Relaxed point defects in Sr3ZnBe2Si3 (Cmcm)

Each is one defect in a periodic cell, named by the atoms that it adds and removes. Nearby atoms may have rearranged, and its site needn't be the most stable one. Unless it was free, the lattice is the bulk crystal's, which may come from another functional.

One Sr vacancy (Be12Si18Sr17Zn6), relaxed in r2SCAN:
53
Lattice="6.1782 -3.5674 -9.1348 -6.1782 -3.5674 -9.1348 0 0 -27.4044" pbc="T T T"
Si -4.016 -4.712 -38.907
Si 4.016 -4.712 -38.907
Si 0 -4.843 -38.803
Zn 0 -4.756 -34.288
Be -4.144 -4.733 -34.234
Be 4.144 -4.733 -34.234
Sr -2.05 -3.571 -31.955
Sr 2.05 -3.571 -31.955
Be -2.06 -5.943 -29.651
Be 2.06 -5.943 -29.651
Si 0 -4.841 -29.656
Si -4.03 -4.716 -29.662
Si 4.03 -4.716 -29.662
Be -4.108 -2.372 -29.707
Be 4.108 -2.372 -29.707
Zn 0 -2.292 -29.677
Sr 0 -7.133 -27.377
Sr -2.025 -3.493 -27.408
Sr 2.025 -3.493 -27.408
Zn 0 -4.732 -25.109
Si -4.037 -2.425 -25.135
Si 4.037 -2.425 -25.135
Si 0 -2.265 -25.066
Sr 0 -7.133 -22.847
Sr -2.069 -3.567 -22.837
Sr 2.069 -3.567 -22.837
Sr 0 -0.002 -22.827
Si 0 -4.87 -20.609
Zn 0 -2.403 -20.565
Si -4.037 -4.71 -20.539
Si 4.037 -4.71 -20.539
Sr -2.025 -3.642 -18.266
Sr 2.025 -3.642 -18.266
Sr 0 -0.002 -18.297
Zn 0 -4.843 -15.997
Si -4.03 -2.419 -16.013
Si 4.03 -2.419 -16.013
Si 0 -2.293 -16.018
Be -2.06 -1.192 -16.023
Be 2.06 -1.192 -16.023
Sr -2.05 -3.564 -13.719
Sr 2.05 -3.564 -13.719
Sr 0 0 -13.702
Be -4.144 -2.402 -11.44
Zn 0 -2.379 -11.387
Be 4.144 -2.402 -11.44
Sr -2.15 -3.567 -9.135
Sr 2.15 -3.567 -9.135
Si 0 -2.292 -6.871
Si -4.016 -2.423 -6.767
Si 4.016 -2.423 -6.767
Be -2.071 -1.196 -6.833
Be 2.071 -1.196 -6.833

One Be vacancy (Be11Si18Sr18Zn6), relaxed in r2SCAN:
53
Lattice="6.1782 -3.5674 -9.1348 -6.1782 -3.5674 -9.1348 0 0 -27.4044" pbc="T T T"
Si 4.036 -4.709 -38.891
Be -2.059 -5.934 -38.798
Si -0.001 -4.845 -38.825
Si -4.031 -4.703 -38.818
Zn 0.013 -4.789 -34.257
Be 4.117 -4.755 -34.258
Sr -2.068 -3.536 -32.033
Sr 2.088 -3.582 -31.915
Be -2.06 -5.944 -29.683
Si -0.003 -4.86 -29.683
Si -4.028 -4.712 -29.696
Si 4.041 -4.712 -29.656
Be -4.121 -2.381 -29.722
Zn 0.006 -2.38 -29.722
Sr -2.061 -3.537 -27.471
Sr -6.173 -3.567 -27.424
Sr 2.062 -3.563 -27.421
Si -2.151 -5.756 -25.123
Be 4.117 -4.755 -25.125
Be -4.149 -4.737 -25.122
Zn 0.022 -4.727 -25.122
Si -4.005 -2.418 -25.125
Si 4.043 -2.44 -25.12
Si -0.022 -2.258 -25.124
Be 2.062 -1.223 -25.122
Sr 2.073 -3.569 -22.814
Sr -2.061 -3.535 -22.779
Sr -0.027 -0.016 -22.779
Be -2.062 -5.942 -20.587
Si 0.007 -4.858 -20.562
Si -4.043 -4.711 -20.555
Si 4.036 -4.708 -20.525
Be -4.128 -2.387 -20.529
Zn 0.02 -2.389 -20.526
Sr -2.067 -3.572 -18.289
Sr 2.098 -3.587 -18.208
Sr 6.141 -3.585 -18.212
Zn -0.037 -4.753 -15.988
Be -4.088 -4.736 -15.987
Si -4.027 -2.412 -15.985
Si -0.018 -2.28 -15.987
Sr 2.086 -3.579 -13.768
Sr 6.15 -3.58 -13.764
Sr -2.066 -3.56 -13.679
Sr -0.005 -0.005 -13.679
Be -4.119 -2.381 -11.414
Zn 0 -2.378 -11.415
Sr 2.086 -3.58 -9.203
Sr -2.066 -3.526 -9.078
Si -4.237 -2.551 -6.853
Si 4.025 -2.456 -6.855
Si 0.207 -2.392 -6.851
Sr -0.025 -0.016 -0.067

One Zn vacancy (Be12Si18Sr18Zn5), relaxed in r2SCAN:
53
Lattice="6.1782 -3.5674 -9.1348 -6.1782 -3.5674 -9.1348 0 0 -27.4044" pbc="T T T"
Sr 0 -7.088 -41.184
Si 0 -4.852 -38.874
Si -4.033 -4.7 -38.831
Si 4.033 -4.7 -38.831
Sr 0 -7.116 -36.592
Zn 0 -4.758 -34.257
Sr 0 -7.111 -31.924
Sr -2.04 -3.579 -31.924
Sr 2.04 -3.579 -31.924
Si 0 -4.847 -29.655
Si -4.042 -4.713 -29.689
Si 4.042 -4.713 -29.689
Be -4.116 -2.382 -29.715
Zn 0 -2.354 -29.66
Be 4.116 -2.382 -29.715
Sr -2.071 -3.564 -27.415
Sr 2.071 -3.564 -27.415
Be -4.113 -4.755 -25.122
Zn 0 -4.758 -25.127
Be 4.113 -4.755 -25.122
Si -4.06 -2.413 -25.123
Si 4.06 -2.413 -25.123
Si 0 -2.293 -25.124
Be -2.061 -1.194 -25.123
Be 2.061 -1.194 -25.123
Sr 0 -7.132 -22.825
Sr -2.063 -3.568 -22.824
Sr 2.063 -3.568 -22.824
Zn 0 -2.375 -20.557
Si 0 -4.853 -20.542
Si -4.027 -4.708 -20.547
Si 4.027 -4.708 -20.547
Be -4.106 -2.384 -20.528
Be 4.106 -2.384 -20.528
Sr 0 -7.076 -18.198
Sr -2.012 -3.601 -18.202
Sr 2.012 -3.601 -18.202
Be -4.121 -4.753 -15.987
Be 4.121 -4.753 -15.987
Si -4.043 -2.422 -15.988
Si 4.043 -2.422 -15.988
Si 0 -2.126 -15.985
Sr -2.021 -3.597 -13.775
Sr 2.021 -3.597 -13.775
Be -4.115 -2.38 -11.42
Zn 0 -2.372 -11.446
Be 4.115 -2.38 -11.42
Sr -2.042 -3.578 -9.187
Sr 2.042 -3.578 -9.187
Sr 0 -0.007 -9.143
Si -3.899 -2.506 -6.852
Si 3.899 -2.506 -6.852
Si 0 -2.311 -6.852

One Si vacancy (Be12Si17Sr18Zn6), relaxed in r2SCAN:
53
Lattice="6.1782 -3.5674 -9.1348 -6.1782 -3.5674 -9.1348 0 0 -27.4044" pbc="T T T"
Si 0.01 -4.846 -38.851
Si 4.035 -4.703 -38.856
Be 2.06 -5.941 -38.825
Si -4.042 -4.71 -38.841
Sr -2.067 -3.611 -36.599
Zn -0.041 -4.78 -34.252
Be 4.122 -4.728 -34.253
Sr -2.071 -3.615 -31.9
Sr 2.065 -3.566 -31.95
Si 4.035 -4.714 -29.704
Zn -0.003 -2.375 -29.686
Be 4.116 -2.381 -29.71
Si -0.002 -4.853 -29.639
Si -4.038 -4.712 -29.634
Sr 6.137 -3.549 -27.464
Sr 2.076 -3.56 -27.446
Sr -2.067 -3.531 -27.398
Zn 0.139 -4.676 -25.117
Be 4.095 -4.732 -25.117
Be -4.425 -4.537 -25.117
Si -4.038 -2.381 -25.118
Si 4.02 -2.435 -25.114
Si -0.023 -2.261 -25.118
Be 2.07 -1.221 -25.117
Sr 2.08 -3.56 -22.779
Sr -2.066 -3.538 -22.84
Sr 6.134 -3.549 -22.765
Sr -0.001 -0.001 -22.814
Be -2.057 -5.944 -20.593
Si 0.001 -4.855 -20.572
Si -4.03 -4.71 -20.585
Be -4.116 -2.38 -20.551
Si 4.035 -4.709 -20.501
Zn 0 -2.384 -20.544
Be 4.115 -2.381 -20.481
Sr -0.009 -7.128 -18.295
Sr -2.064 -3.58 -18.295
Sr 2.07 -3.563 -18.235
Be -4.092 -4.766 -15.983
Zn -0.009 -4.762 -15.983
Si -4.029 -2.456 -15.983
Si -0.02 -2.285 -15.982
Sr -2.063 -3.568 -13.679
Sr 2.077 -3.56 -13.731
Be -4.12 -2.38 -11.41
Zn 0.008 -2.38 -11.421
Sr 2.077 -3.561 -9.164
Sr 0.029 -0.021 -9.129
Si -4.048 -2.442 -6.847
Si 4.04 -2.423 -6.848
Si 0.039 -2.306 -6.848
Be -2.024 -1.564 -6.847
Sr 0.023 -0.015 -4.569
